Relaxed structures: P-3m1 TiS2(0001) on C2/m Ga2O3(100)

7 cells of TiS2(0001) on 4 of Ga2O3(100), with [1-100] along [010]; the film is strained by +2.9% and −2.8% in the plane and +0.2% along its normal. The learned potential PET-MAD placed the film on the substrate, for up to three pairs of terminations. DFT then relaxed up to 6 Å on each side of the interface, with the rest of the substrate held and the rest of the film rigid, and the same atoms of each slab alone.

The interface (64 Ga, 96 O, 56 S and 28 Ti atoms), relaxed in r2SCAN+rVV10:
244
Lattice="-6.0793 0 0 -3.0397 -11.6139 0 0 0 57.6" pbc="T T F"
O -7.601 -10.395 6.504
O -4.562 -10.395 6.504
O -7.599 -7.092 6.523
O -4.56 -7.092 6.523
O -4.562 -4.588 6.504
O -1.522 -4.588 6.504
O -4.56 -1.285 6.523
O -1.52 -1.285 6.523
Ga -6.081 -5.837 6.781
Ga -3.042 -5.837 6.781
Ga -6.081 -0.03 6.781
Ga -3.042 -0.03 6.781
Ga -7.6 -8.748 7.382
Ga -4.56 -8.748 7.382
Ga -4.56 -2.941 7.382
Ga -1.52 -2.941 7.382
O -6.08 -8.76 8.444
O -3.04 -8.76 8.444
O -6.08 -2.953 8.444
O -3.04 -2.953 8.444
O -6.079 -5.814 8.672
O -3.04 -5.814 8.672
O -6.079 -0.007 8.672
O -3.04 -0.007 8.672
Ga -7.599 -5.845 9.686
Ga -4.559 -5.845 9.686
Ga -4.559 -0.038 9.686
Ga -1.52 -0.038 9.686
Ga -6.081 -8.656 10.392
Ga -3.042 -8.656 10.392
Ga -6.081 -2.849 10.392
Ga -3.042 -2.849 10.392
O -7.601 -7.461 10.527
O -4.561 -7.461 10.527
O -4.561 -1.654 10.527
O -1.522 -1.654 10.527
O -7.6 -10.041 10.597
O -4.561 -10.041 10.597
O -4.561 -4.234 10.597
O -1.521 -4.234 10.597
O -6.079 -8.865 12.416
O -3.04 -8.865 12.416
O -6.079 -3.058 12.416
O -3.04 -3.058 12.416
O -6.079 -11.473 12.504
O -3.04 -11.473 12.504
O -6.079 -5.666 12.504
O -3.04 -5.666 12.504
Ga -7.599 -10.261 12.584
Ga -4.559 -10.261 12.584
Ga -4.559 -4.454 12.584
Ga -1.52 -4.454 12.584
Ga -6.079 -7.273 13.392
Ga -3.04 -7.273 13.392
Ga -6.079 -1.466 13.392
Ga -3.04 -1.466 13.392
O -7.599 -7.315 14.43
O -4.559 -7.315 14.43
O -4.559 -1.508 14.43
O -1.52 -1.508 14.43
O -7.599 -10.129 14.514
O -4.559 -10.129 14.514
O -4.559 -4.322 14.514
O -1.52 -4.322 14.514
Ga -6.079 -10.171 15.553
Ga -3.04 -10.171 15.553
Ga -6.079 -4.365 15.553
Ga -3.04 -4.365 15.553
Ga -7.599 -7.183 16.361
Ga -4.559 -7.183 16.361
O -6.079 -5.971 16.441
O -3.04 -5.971 16.441
Ga -4.559 -1.377 16.361
Ga -1.52 -1.377 16.361
O -6.079 -0.164 16.441
O -3.04 -0.164 16.441
O -6.079 -8.579 16.529
O -3.04 -8.579 16.529
O -6.079 -2.772 16.529
O -3.04 -2.772 16.529
O -7.599 -10.015 18.445
O -4.559 -10.015 18.445
O -7.599 -7.408 18.357
O -4.559 -7.408 18.357
O -4.559 -4.208 18.445
O -1.52 -4.208 18.445
O -4.559 -1.601 18.357
O -1.52 -1.601 18.357
Ga -6.079 -8.803 18.525
Ga -3.04 -8.803 18.525
Ga -6.079 -2.996 18.525
Ga -3.04 -2.996 18.525
Ga -7.599 -5.815 19.333
Ga -4.559 -5.815 19.333
Ga -4.559 -0.008 19.333
Ga -1.52 -0.008 19.333
O -6.079 -5.858 20.372
O -3.04 -5.858 20.372
O -6.079 -0.051 20.372
O -3.04 -0.051 20.372
O -6.079 -8.671 20.456
O -3.04 -8.671 20.456
O -6.079 -2.864 20.456
O -3.04 -2.864 20.456
Ga -7.599 -8.714 21.494
Ga -4.559 -8.714 21.494
Ga -4.559 -2.907 21.494
Ga -1.52 -2.907 21.494
Ga -6.079 -11.533 22.302
Ga -3.04 -11.533 22.302
Ga -6.079 -5.726 22.302
Ga -3.04 -5.726 22.302
O -7.599 -10.321 22.382
O -4.559 -10.321 22.382
O -4.559 -4.514 22.382
O -1.52 -4.514 22.382
O -7.599 -7.122 22.47
O -4.559 -7.122 22.47
O -4.559 -1.315 22.47
O -1.52 -1.315 22.47
O -6.079 -5.949 24.292
O -3.041 -5.948 24.291
O -6.081 -0.142 24.291
O -3.04 -0.141 24.292
O -6.079 -8.53 24.364
O -3.042 -8.531 24.362
O -6.079 -2.724 24.363
O -3.041 -2.724 24.362
Ga -7.6 -7.334 24.479
Ga -4.56 -7.333 24.477
Ga -4.56 -1.526 24.477
Ga -1.521 -1.527 24.477
Ga -6.076 -10.145 25.208
Ga -3.045 -10.145 25.207
Ga -6.076 -4.338 25.208
Ga -3.045 -4.338 25.207
O -7.601 -10.175 26.217
O -4.56 -10.177 26.232
O -4.56 -4.367 26.232
O -1.521 -4.371 26.217
O -7.602 -7.231 26.427
O -4.559 -7.23 26.423
O -4.56 -1.425 26.423
O -1.521 -1.422 26.423
Ga -6.078 -7.242 27.476
Ga -3.043 -7.242 27.481
Ga -6.08 -1.436 27.476
Ga -3.04 -1.435 27.476
Ga -4.56 -10.156 28.132
Ga -7.6 -10.15 28.103
Ga -4.56 -4.341 28.133
Ga -1.521 -4.348 28.103
O -6.079 -8.893 28.339
O -3.042 -8.893 28.347
O -6.087 -3.087 28.341
O -3.034 -3.084 28.342
O -6.087 -11.407 28.359
O -3.034 -11.41 28.36
O -6.078 -5.601 28.357
O -3.042 -5.601 28.365
S -4.523 -10.544 31.11
S -7.564 -8.907 31.129
S -4.529 -7.242 31.108
S -1.484 -5.576 31.13
S -4.523 -3.939 31.108
S -1.488 -2.259 31.113
S -4.528 -0.61 31.114
Ti -8.591 -10.558 32.531
Ti -5.558 -8.891 32.534
Ti -2.536 -7.239 32.502
Ti -5.559 -5.587 32.534
Ti -2.511 -3.92 32.53
Ti -5.567 -2.254 32.505
Ti -2.527 -0.61 32.506
S -6.581 -10.564 33.924
S -3.548 -8.899 33.927
S -6.596 -7.24 33.923
S -3.548 -5.581 33.927
S -6.581 -3.916 33.924
S -3.555 -2.265 33.916
S -0.515 -0.602 33.916
S -4.604 -10.557 36.843
S -7.643 -8.898 36.843
S -4.604 -7.239 36.843
S -1.564 -5.579 36.843
S -4.603 -3.92 36.843
S -1.564 -2.261 36.843
S -4.604 -0.602 36.843
Ti -8.671 -10.557 38.249
Ti -5.632 -8.898 38.249
Ti -2.592 -7.238 38.249
Ti -5.632 -5.579 38.249
Ti -2.592 -3.92 38.249
Ti -5.632 -2.261 38.249
Ti -2.592 -0.602 38.249
S -6.662 -10.557 39.655
S -3.623 -8.898 39.655
S -6.662 -7.238 39.655
S -3.623 -5.579 39.655
S -6.662 -3.92 39.655
S -3.623 -2.261 39.655
S -0.583 -0.602 39.655
S -4.604 -10.557 42.578
S -7.643 -8.898 42.578
S -4.604 -7.239 42.578
S -1.564 -5.579 42.578
S -4.603 -3.92 42.578
S -1.564 -2.261 42.578
S -4.604 -0.602 42.578
Ti -8.671 -10.557 43.985
Ti -5.632 -8.898 43.985
Ti -2.592 -7.238 43.985
Ti -5.632 -5.579 43.985
Ti -2.592 -3.92 43.985
Ti -5.632 -2.261 43.985
Ti -2.592 -0.602 43.985
S -6.662 -10.557 45.39
S -3.623 -8.898 45.39
S -6.662 -7.238 45.39
S -3.623 -5.579 45.39
S -6.662 -3.92 45.39
S -3.623 -2.261 45.39
S -0.583 -0.602 45.39
S -4.671 -10.553 48.303
S -7.711 -8.894 48.303
S -4.671 -7.235 48.303
S -1.632 -5.575 48.303
S -4.671 -3.916 48.303
S -1.632 -2.257 48.303
S -4.671 -0.598 48.303
Ti -8.743 -10.561 49.706
Ti -5.704 -8.901 49.706
Ti -2.664 -7.242 49.706
Ti -5.704 -5.583 49.706
Ti -2.664 -3.924 49.706
Ti -5.704 -2.265 49.706
Ti -2.664 -0.606 49.706
S -6.734 -10.553 51.116
S -3.695 -8.894 51.116
S -6.734 -7.235 51.116
S -3.695 -5.576 51.116
S -6.734 -3.917 51.116
S -3.695 -2.258 51.116
S -0.655 -0.599 51.116

The strained slab of P-3m1 TiS2(0001) alone (56 S and 28 Ti atoms), relaxed in r2SCAN+rVV10:
84
Lattice="-6.0793 0 0 -3.0397 -11.6139 0 0 0 33.6" pbc="T T F"
S -4.54 -10.559 6.801
S -7.582 -8.899 6.804
S -4.541 -7.24 6.802
S -1.501 -5.58 6.803
S -4.539 -3.924 6.802
S -1.502 -2.262 6.803
S -4.54 -0.604 6.801
Ti -8.606 -10.565 8.214
Ti -5.571 -8.903 8.215
Ti -2.532 -7.243 8.21
Ti -5.568 -5.585 8.214
Ti -2.529 -3.924 8.215
Ti -5.562 -2.27 8.213
Ti -2.523 -0.605 8.209
S -6.601 -10.557 9.617
S -3.561 -8.899 9.615
S -6.602 -7.239 9.616
S -3.563 -5.582 9.617
S -6.603 -3.919 9.617
S -3.563 -2.262 9.616
S -0.521 -0.604 9.616
S -4.611 -10.553 12.526
S -7.651 -8.894 12.526
S -4.611 -7.235 12.526
S -1.571 -5.575 12.526
S -4.611 -3.916 12.526
S -1.571 -2.257 12.526
S -4.611 -0.598 12.526
Ti -8.679 -10.553 13.933
Ti -5.639 -8.893 13.933
Ti -2.6 -7.234 13.933
Ti -5.639 -5.575 13.933
Ti -2.6 -3.916 13.933
Ti -5.639 -2.257 13.933
Ti -2.6 -0.598 13.933
S -6.67 -10.553 15.338
S -3.63 -8.893 15.338
S -6.67 -7.234 15.338
S -3.63 -5.575 15.338
S -6.67 -3.916 15.338
S -3.63 -2.257 15.338
S -0.59 -0.598 15.338
S -4.611 -10.553 18.262
S -7.651 -8.894 18.262
S -4.611 -7.235 18.262
S -1.571 -5.575 18.262
S -4.611 -3.916 18.262
S -1.571 -2.257 18.262
S -4.611 -0.598 18.262
Ti -8.679 -10.553 19.668
Ti -5.639 -8.893 19.668
Ti -2.6 -7.234 19.668
Ti -5.639 -5.575 19.668
Ti -2.6 -3.916 19.668
Ti -5.639 -2.257 19.668
Ti -2.6 -0.598 19.668
S -6.67 -10.553 21.074
S -3.63 -8.893 21.074
S -6.67 -7.234 21.074
S -3.63 -5.575 21.074
S -6.67 -3.916 21.074
S -3.63 -2.257 21.074
S -0.59 -0.598 21.074
S -4.679 -10.549 23.987
S -7.719 -8.89 23.987
S -4.679 -7.231 23.987
S -1.639 -5.572 23.987
S -4.679 -3.912 23.987
S -1.639 -2.253 23.987
S -4.679 -0.594 23.987
Ti -8.751 -10.556 25.39
Ti -5.711 -8.897 25.39
Ti -2.672 -7.238 25.39
Ti -5.711 -5.579 25.39
Ti -2.672 -3.92 25.39
Ti -5.711 -2.261 25.39
Ti -2.672 -0.602 25.39
S -6.742 -10.549 26.799
S -3.703 -8.89 26.799
S -6.742 -7.231 26.799
S -3.702 -5.572 26.799
S -6.742 -3.913 26.799
S -3.703 -2.254 26.799
S -0.663 -0.595 26.799
